Relaxed structures from a DFT study of Mo(C6H6)2 adsorbed on Mo(110) precovered with 11.4 O per nm²

They can include metastable forms and reference structures, such as a clean host or a free molecule. Learned potentials proposed many of the starting structures, and made any amorphous part.

A slab (C12H12Mo101O20, net moment 0.8 μB), relaxed in rev-vdW-DF2 with the first 50 atoms held:
145
Lattice="13.6343 0 0 -4.5448 12.8545 0 0 0 27.5" pbc="T T F"
Mo 0 0 6
Mo 2.727 0 6
Mo 5.454 0 6
Mo 8.181 0 6
Mo 10.907 0 6
Mo -0.909 2.571 6
Mo 1.818 2.571 6
Mo 4.545 2.571 6
Mo 7.272 2.571 6
Mo 9.998 2.571 6
Mo -1.818 5.142 6
Mo 0.909 5.142 6
Mo 3.636 5.142 6
Mo 6.363 5.142 6
Mo 9.089 5.142 6
Mo -2.727 7.713 6
Mo 0 7.713 6
Mo 2.727 7.713 6
Mo 5.454 7.713 6
Mo 8.181 7.713 6
Mo -3.636 10.284 6
Mo -0.909 10.284 6
Mo 1.818 10.284 6
Mo 4.545 10.284 6
Mo 7.272 10.284 6
Mo 0.909 1.286 8.226
Mo 3.636 1.286 8.226
Mo 6.363 1.286 8.226
Mo 9.089 1.286 8.226
Mo 11.816 1.286 8.226
Mo 0 3.856 8.226
Mo 2.727 3.856 8.226
Mo 5.454 3.856 8.226
Mo 8.181 3.856 8.226
Mo 10.907 3.856 8.226
Mo -0.909 6.427 8.226
Mo 1.818 6.427 8.226
Mo 4.545 6.427 8.226
Mo 7.272 6.427 8.226
Mo 9.999 6.427 8.226
Mo -1.818 8.998 8.226
Mo 0.909 8.998 8.226
Mo 3.636 8.998 8.226
Mo 6.363 8.998 8.226
Mo 9.089 8.998 8.226
Mo -2.727 11.569 8.226
Mo 0 11.569 8.226
Mo 2.727 11.569 8.226
Mo 5.454 11.569 8.226
Mo 8.181 11.569 8.226
Mo 1.803 2.625 10.448
Mo 0.916 5.191 10.445
Mo -0.008 7.766 10.434
Mo -0.914 10.339 10.429
Mo -4.521 12.837 10.449
Mo 2.715 0.073 10.455
Mo -0.868 2.539 10.466
Mo 7.289 2.523 10.464
Mo 10.038 2.479 10.466
Mo 4.533 2.585 10.471
Mo 9.129 5.049 10.46
Mo -1.773 5.117 10.463
Mo 6.37 5.101 10.464
Mo 3.62 5.161 10.456
Mo 8.218 7.627 10.453
Mo -2.683 7.693 10.457
Mo 2.721 7.721 10.476
Mo 5.467 7.68 10.459
Mo 4.557 10.245 10.47
Mo 7.309 10.2 10.462
Mo -3.593 10.279 10.457
Mo 1.811 10.29 10.487
Mo 3.648 12.814 10.473
Mo 6.402 12.765 10.467
Mo 0.915 12.853 10.472
Mo 3.628 1.42 12.605
Mo 5.562 3.883 12.65
Mo -0.06 4.173 12.645
Mo 11.966 0.878 12.674
Mo 9.203 1.095 12.735
Mo 6.404 1.309 12.727
Mo 0.924 1.551 12.698
Mo 11.055 3.421 12.692
Mo 8.309 3.673 12.725
Mo 10.144 5.99 12.675
Mo 7.41 6.251 12.71
Mo 4.636 6.428 12.7
Mo 1.812 6.588 12.661
Mo -0.924 6.729 12.682
Mo 9.23 8.565 12.675
Mo 6.482 8.809 12.718
Mo 3.736 8.992 12.707
Mo 0.892 9.173 12.666
Mo -1.823 9.278 12.674
Mo 8.306 11.137 12.684
Mo 5.571 11.387 12.742
Mo 2.823 11.571 12.722
Mo -0.026 11.732 12.672
Mo -2.755 11.82 12.661
Mo 2.733 4.025 12.752
O -0.823 2.534 13.678
O -1.723 5.091 13.666
O -2.628 7.645 13.663
O -3.537 10.197 13.667
O -4.439 12.766 13.671
O 10.54 0.145 13.938
O 7.716 0.344 13.924
O 4.885 0.496 13.87
O 2.343 2.418 13.893
O 9.628 2.722 13.931
O 6.794 2.938 13.906
O 8.726 5.295 13.926
O 5.917 5.458 13.905
O 3.142 5.617 13.895
O 7.817 7.856 13.927
O 5.018 8.041 13.938
O 2.185 8.193 13.858
O 6.906 10.418 13.943
O 4.098 10.609 13.946
O 1.281 10.773 13.862
H 6.544 6.661 15.768
H 3.233 7.041 15.826
H 3.613 9.524 15.819
H 6.934 9.14 15.913
C 6.692 7.135 16.739
C 3.239 7.591 16.767
C 6.909 8.539 16.822
C 3.451 8.998 16.761
H 6.409 5.287 17.852
C 6.605 6.357 17.925
H 2.955 5.817 18.003
C 3.087 6.9 18.002
C 3.518 9.711 17.99
H 3.715 10.783 17.977
Mo 5.062 8.033 18.058
C 7.042 9.162 18.095
H 7.177 10.242 18.156
C 6.734 6.979 19.199
C 3.153 7.613 19.233
C 3.371 9.021 19.227
C 6.953 8.384 19.284
H 6.639 6.386 20.11
H 3.067 7.079 20.179
H 3.451 9.564 20.169
H 7.026 8.866 20.259

A slab (C12H12Mo101O20, net moment 0.8 μB), relaxed in rev-vdW-DF2 with the first 50 atoms held:
145
Lattice="13.6343 0 0 -4.5448 12.8545 0 0 0 27.5" pbc="T T F"
Mo 0 0 6
Mo 2.727 0 6
Mo 5.454 0 6
Mo 8.181 0 6
Mo 10.907 0 6
Mo -0.909 2.571 6
Mo 1.818 2.571 6
Mo 4.545 2.571 6
Mo 7.272 2.571 6
Mo 9.998 2.571 6
Mo -1.818 5.142 6
Mo 0.909 5.142 6
Mo 3.636 5.142 6
Mo 6.363 5.142 6
Mo 9.089 5.142 6
Mo -2.727 7.713 6
Mo 0 7.713 6
Mo 2.727 7.713 6
Mo 5.454 7.713 6
Mo 8.181 7.713 6
Mo -3.636 10.284 6
Mo -0.909 10.284 6
Mo 1.818 10.284 6
Mo 4.545 10.284 6
Mo 7.272 10.284 6
Mo 0.909 1.286 8.226
Mo 3.636 1.286 8.226
Mo 6.363 1.286 8.226
Mo 9.089 1.286 8.226
Mo 11.816 1.286 8.226
Mo 0 3.856 8.226
Mo 2.727 3.856 8.226
Mo 5.454 3.856 8.226
Mo 8.181 3.856 8.226
Mo 10.907 3.856 8.226
Mo -0.909 6.427 8.226
Mo 1.818 6.427 8.226
Mo 4.545 6.427 8.226
Mo 7.272 6.427 8.226
Mo 9.999 6.427 8.226
Mo -1.818 8.998 8.226
Mo 0.909 8.998 8.226
Mo 3.636 8.998 8.226
Mo 6.363 8.998 8.226
Mo 9.089 8.998 8.226
Mo -2.727 11.569 8.226
Mo 0 11.569 8.226
Mo 2.727 11.569 8.226
Mo 5.454 11.569 8.226
Mo 8.181 11.569 8.226
Mo 2.724 0.046 10.429
Mo 10.034 2.488 10.449
Mo 1.818 2.615 10.444
Mo -1.797 5.137 10.435
Mo -0.006 7.755 10.431
Mo -3.59 10.256 10.448
Mo -0.915 10.33 10.431
Mo -4.486 12.814 10.436
Mo 5.452 0.001 10.48
Mo 7.285 2.531 10.461
Mo -0.858 2.553 10.48
Mo 4.549 2.585 10.472
Mo 6.374 5.107 10.469
Mo 9.118 5.062 10.459
Mo 0.894 5.171 10.471
Mo 3.634 5.158 10.467
Mo 8.221 7.628 10.472
Mo -2.687 7.697 10.456
Mo 2.72 7.713 10.486
Mo 5.474 7.675 10.472
Mo 4.567 10.242 10.469
Mo 7.316 10.203 10.461
Mo 1.816 10.283 10.481
Mo 3.658 12.811 10.459
Mo 6.428 12.777 10.471
Mo 12.012 0.962 12.633
Mo 3.695 1.423 12.647
Mo 9.209 1.088 12.706
Mo 6.48 1.264 12.714
Mo 1.026 1.521 12.702
Mo 10.961 3.445 12.666
Mo 8.269 3.657 12.727
Mo 5.538 3.836 12.73
Mo 2.752 4.02 12.703
Mo -0.083 4.065 12.67
Mo 10.103 5.995 12.687
Mo 7.386 6.232 12.733
Mo 4.629 6.401 12.73
Mo 1.811 6.608 12.675
Mo -0.916 6.66 12.662
Mo 9.229 8.569 12.695
Mo 6.491 8.811 12.732
Mo 3.744 8.99 12.722
Mo -1.801 9.244 12.657
Mo 0.895 9.175 12.672
Mo 8.34 11.135 12.661
Mo 5.605 11.397 12.717
Mo 2.849 11.556 12.71
Mo 0.006 11.725 12.663
Mo -2.714 11.832 12.666
O -4.5 12.842 13.644
O -1.696 4.993 13.665
O -2.587 7.612 13.654
O -3.512 10.211 13.656
O 10.608 0.19 13.874
O 7.76 0.318 13.948
O 4.958 0.459 13.872
O 9.611 2.702 13.94
O 4.038 3.002 13.882
O 1.231 3.147 13.859
O 8.709 5.27 13.937
O 5.918 5.452 13.937
O 3.093 5.655 13.895
O 7.822 7.849 13.934
O 5.026 8.033 13.928
O 2.199 8.212 13.865
O 6.923 10.438 13.922
O 4.14 10.621 13.934
O 1.313 10.773 13.873
O 6.823 2.874 13.953
H 4.771 11.834 15.736
H 1.473 12.094 15.749
H 9.552 1.478 15.91
H 6.222 1.74 15.889
C 4.899 12.305 16.71
C 1.437 12.589 16.719
C 9.571 0.863 16.812
C 6.097 1.15 16.799
H 4.739 10.426 17.797
H 1.278 10.727 17.84
C 4.869 11.505 17.885
C 1.331 11.814 17.907
Mo 7.766 0.221 18.047
C 9.669 1.476 18.093
C 6.11 1.789 18.07
H 6.231 2.871 18.126
H 9.734 2.562 18.169
C 4.963 12.117 19.168
C 1.344 12.452 19.18
C 9.636 0.677 19.272
C 6.007 1.015 19.261
H 4.909 11.507 20.07
H 1.293 11.857 20.092
H 6.046 1.504 20.235
H 9.681 1.149 20.253

A slab (C12H12Mo101O20, net moment 0.8 μB), relaxed in rev-vdW-DF2 with the first 50 atoms held:
145
Lattice="13.6343 0 0 -4.5448 12.8545 0 0 0 27.5" pbc="T T F"
Mo 0 0 6
Mo 2.727 0 6
Mo 5.454 0 6
Mo 8.181 0 6
Mo 10.907 0 6
Mo -0.909 2.571 6
Mo 1.818 2.571 6
Mo 4.545 2.571 6
Mo 7.272 2.571 6
Mo 9.998 2.571 6
Mo -1.818 5.142 6
Mo 0.909 5.142 6
Mo 3.636 5.142 6
Mo 6.363 5.142 6
Mo 9.089 5.142 6
Mo -2.727 7.713 6
Mo 0 7.713 6
Mo 2.727 7.713 6
Mo 5.454 7.713 6
Mo 8.181 7.713 6
Mo -3.636 10.284 6
Mo -0.909 10.284 6
Mo 1.818 10.284 6
Mo 4.545 10.284 6
Mo 7.272 10.284 6
Mo 0.909 1.286 8.226
Mo 3.636 1.286 8.226
Mo 6.363 1.286 8.226
Mo 9.089 1.286 8.226
Mo 11.816 1.286 8.226
Mo 0 3.856 8.226
Mo 2.727 3.856 8.226
Mo 5.454 3.856 8.226
Mo 8.181 3.856 8.226
Mo 10.907 3.856 8.226
Mo -0.909 6.427 8.226
Mo 1.818 6.427 8.226
Mo 4.545 6.427 8.226
Mo 7.272 6.427 8.226
Mo 9.999 6.427 8.226
Mo -1.818 8.998 8.226
Mo 0.909 8.998 8.226
Mo 3.636 8.998 8.226
Mo 6.363 8.998 8.226
Mo 9.089 8.998 8.226
Mo -2.727 11.569 8.226
Mo 0 11.569 8.226
Mo 2.727 11.569 8.226
Mo 5.454 11.569 8.226
Mo 8.181 11.569 8.226
Mo 2.725 0.046 10.431
Mo 1.818 2.613 10.445
Mo -1.797 5.135 10.434
Mo -0.007 7.756 10.431
Mo -3.589 10.258 10.448
Mo -0.914 10.331 10.432
Mo -4.486 12.815 10.437
Mo 5.452 0.002 10.486
Mo 7.285 2.528 10.464
Mo 10.035 2.485 10.453
Mo -0.858 2.553 10.482
Mo 4.549 2.583 10.472
Mo 6.375 5.105 10.46
Mo 9.119 5.061 10.453
Mo 0.894 5.171 10.469
Mo 3.634 5.156 10.46
Mo 8.221 7.629 10.465
Mo -2.685 7.696 10.454
Mo 2.719 7.712 10.482
Mo 5.475 7.678 10.464
Mo 4.567 10.245 10.472
Mo 7.315 10.206 10.463
Mo 1.817 10.284 10.483
Mo 3.656 12.812 10.47
Mo 6.428 12.776 10.478
Mo 12.013 0.965 12.637
Mo 9.21 1.089 12.721
Mo 6.477 1.266 12.734
Mo 3.698 1.426 12.652
Mo 1.029 1.524 12.705
Mo 10.963 3.45 12.67
Mo 8.272 3.659 12.72
Mo 5.54 3.836 12.721
Mo 2.754 4.019 12.699
Mo -0.077 4.067 12.667
Mo 10.106 5.995 12.681
Mo 7.389 6.233 12.714
Mo 4.632 6.399 12.707
Mo 1.812 6.605 12.669
Mo -0.916 6.661 12.662
Mo 9.232 8.569 12.685
Mo 6.493 8.811 12.725
Mo 3.743 8.986 12.712
Mo -1.805 9.243 12.657
Mo 0.895 9.169 12.672
Mo 8.337 11.135 12.663
Mo 5.601 11.398 12.737
Mo 2.845 11.552 12.726
Mo 0.006 11.725 12.67
Mo -2.717 11.832 12.667
O -4.495 12.842 13.644
O -1.693 4.995 13.663
O -2.593 7.612 13.656
O -3.517 10.211 13.658
O 10.616 0.19 13.878
O 7.764 0.314 13.946
O 4.956 0.454 13.876
O 9.617 2.71 13.931
O 4.041 3.011 13.884
O 1.236 3.151 13.863
O 8.702 5.278 13.935
O 5.916 5.463 13.93
O 3.098 5.658 13.897
O 7.819 7.85 13.935
O 5.024 8.026 13.922
O 2.204 8.206 13.865
O 6.926 10.428 13.928
O 4.139 10.603 13.934
O 1.311 10.76 13.865
O 6.828 2.89 13.95
H 3.634 6.455 15.798
H 7.69 6.894 15.875
H 6.611 4.637 15.954
H 4.725 8.689 16.073
C 7.516 6.409 16.837
C 3.789 6.865 16.797
C 6.9 5.128 16.884
C 4.407 8.136 16.958
H 2.966 5.12 17.81
C 3.411 6.107 17.94
C 7.855 7.08 18.044
H 8.301 8.075 18.003
C 6.615 4.523 18.138
Mo 5.632 6.587 18.122
H 6.114 3.556 18.168
C 4.654 8.646 18.262
H 5.156 9.606 18.381
C 3.654 6.617 19.247
C 6.951 5.194 19.349
C 7.575 6.474 19.302
C 4.278 7.888 19.408
H 3.391 6.025 20.124
H 7.809 7 20.228
H 6.708 4.741 20.31
H 4.491 8.267 20.408

A slab (C12H12Mo101O20, net moment 0.3 μB), relaxed in rev-vdW-DF2 with the first 50 atoms held:
145
Lattice="13.6343 0 0 -4.5448 12.8545 0 0 0 27.5" pbc="T T F"
Mo 0 0 6
Mo 2.727 0 6
Mo 5.454 0 6
Mo 8.181 0 6
Mo 10.907 0 6
Mo -0.909 2.571 6
Mo 1.818 2.571 6
Mo 4.545 2.571 6
Mo 7.272 2.571 6
Mo 9.998 2.571 6
Mo -1.818 5.142 6
Mo 0.909 5.142 6
Mo 3.636 5.142 6
Mo 6.363 5.142 6
Mo 9.089 5.142 6
Mo -2.727 7.713 6
Mo 0 7.713 6
Mo 2.727 7.713 6
Mo 5.454 7.713 6
Mo 8.181 7.713 6
Mo -3.636 10.284 6
Mo -0.909 10.284 6
Mo 1.818 10.284 6
Mo 4.545 10.284 6
Mo 7.272 10.284 6
Mo 0.909 1.286 8.226
Mo 3.636 1.286 8.226
Mo 6.363 1.286 8.226
Mo 9.089 1.286 8.226
Mo 11.816 1.286 8.226
Mo 0 3.856 8.226
Mo 2.727 3.856 8.226
Mo 5.454 3.856 8.226
Mo 8.181 3.856 8.226
Mo 10.907 3.856 8.226
Mo -0.909 6.427 8.226
Mo 1.818 6.427 8.226
Mo 4.545 6.427 8.226
Mo 7.272 6.427 8.226
Mo 9.999 6.427 8.226
Mo -1.818 8.998 8.226
Mo 0.909 8.998 8.226
Mo 3.636 8.998 8.226
Mo 6.363 8.998 8.226
Mo 9.089 8.998 8.226
Mo -2.727 11.569 8.226
Mo 0 11.569 8.226
Mo 2.727 11.569 8.226
Mo 5.454 11.569 8.226
Mo 8.181 11.569 8.226
Mo -0.892 2.547 10.45
Mo 1.842 2.494 10.447
Mo -1.798 5.109 10.405
Mo 0.937 5.059 10.441
Mo 3.652 5.098 10.434
Mo 9.098 5.171 10.427
Mo 0.027 7.615 10.433
Mo 10.908 7.676 10.441
Mo -0.891 10.192 10.435
Mo -3.626 10.259 10.444
Mo -1.788 12.78 10.428
Mo 8.165 0.026 10.501
Mo 10.916 0.018 10.451
Mo 4.589 2.548 10.487
Mo 7.254 2.622 10.513
Mo 10.01 2.594 10.451
Mo 6.333 5.214 10.475
Mo 2.772 7.664 10.479
Mo 5.452 7.746 10.462
Mo 8.201 7.717 10.451
Mo 1.864 10.229 10.478
Mo 4.542 10.302 10.526
Mo 7.295 10.287 10.46
Mo -4.531 12.834 10.456
Mo 0.947 12.812 10.475
Mo 3.707 0.911 12.626
Mo 2.784 3.496 12.635
Mo 10.917 3.855 12.62
Mo 8.185 3.983 12.594
Mo 1.942 6.049 12.646
Mo -0.852 6.327 12.631
Mo 10.131 6.379 12.631
Mo 7.391 6.532 12.6
Mo 1.047 8.631 12.619
Mo -1.683 8.893 12.625
Mo 0.105 11.203 12.625
Mo 0.982 1.157 12.719
Mo 11.896 1.271 12.701
Mo 9.144 1.385 12.666
Mo 0.013 3.748 12.712
Mo 9.255 8.974 12.743
Mo 6.55 9.08 12.674
Mo -2.619 11.444 12.689
Mo 8.295 11.562 12.696
Mo 5.558 11.705 12.689
Mo 5.292 4.319 12.804
Mo 4.483 6.893 12.79
Mo 3.512 9.484 12.942
Mo 2.6 12.048 12.947
Mo 6.187 1.748 12.966
O 5.345 0.004 13.717
O 4.391 2.575 13.709
O 3.675 5.23 13.682
O 2.622 7.75 13.701
O 1.723 10.309 13.717
O 9.461 3.077 13.823
O 2.31 0.194 13.908
O 13.172 0.322 13.916
O 10.43 0.472 13.89
O 1.365 2.791 13.901
O 12.176 2.952 13.888
O 6.729 3.473 13.894
O 0.432 5.392 13.868
O -0.45 7.915 13.856
O 5.041 8.494 13.863
O -1.324 10.452 13.889
O 9.593 10.636 13.904
O 6.839 10.702 13.876
O 7.676 0.856 13.961
O 4.078 11.118 13.954
C 9.921 8.182 15.039
C 9.554 5.71 15.108
C 8.116 5.921 15.058
C 10.456 6.83 15.104
C 7.572 7.261 15.088
C 8.477 8.402 15.077
H 9.929 4.697 15.249
H 7.461 5.069 15.239
H -2.111 6.687 15.282
H 6.509 7.421 15.274
H -3.049 9.018 15.263
H 8.089 9.402 15.273
Mo 9.006 7.063 16.829
H 7.866 4.835 18.605
H 10.378 4.966 18.573
C 8.363 5.805 18.619
C 9.787 5.881 18.616
H 6.51 6.953 18.613
C 7.599 7.005 18.637
C 10.437 7.145 18.622
H -2.108 7.197 18.583
C 8.246 8.267 18.616
C 9.672 8.34 18.595
H 7.654 9.182 18.575
H 10.169 9.309 18.555
